Relaxed crystal structures

Tl4As2S5 (Cm), relaxed in HSE06+D3:
{"group": "Cm", "cell": {"a": 9.867, "b": 7.147, "c": 8.696, "beta": 111.92}, "sites": [["Tl", "2a", 0, 0, 0], ["Tl", "2a", -0.0202, 0, 0.5616], ["Tl", "2a", 0.2338, 0, 0.3841], ["Tl", "2a", 0.5649, 0, 0.6835], ["As", "2a", 0.3324, 0, 0.9177], ["As", "2a", 0.5819, 0, 0.3007], ["S", "2a", 0.5831, 0, 0.0371], ["S", "4b", 0.3037, 0.2379, 0.7408], ["S", "4b", 0.4324, 0.2417, 0.2696]]}

Zn5SeS4 (I-4), relaxed in HSE06+D3:
{"group": "I-4", "cell": {"a": 8.551, "c": 5.409}, "sites": [["Se", "2a", 0, 0, 0], ["S", "8g", 0.1977, 0.4004, 0.0001], ["Zn", "8g", 0.1035, 0.2057, 0.2604], ["Zn", "2d", 0, 0.5, 0.75]]}

RuAsS (P21/c), relaxed in HSE06+D3:
{"group": "P2_1/c", "cell": {"a": 5.806, "b": 5.823, "c": 5.857, "beta": 111.18}, "sites": [["Ru", "4e", 0.2153, 0.006, 0.202], ["As", "4e", 0.3492, 0.6259, 0.1276], ["S", "4e", 0.1586, 0.1248, 0.8126]]}
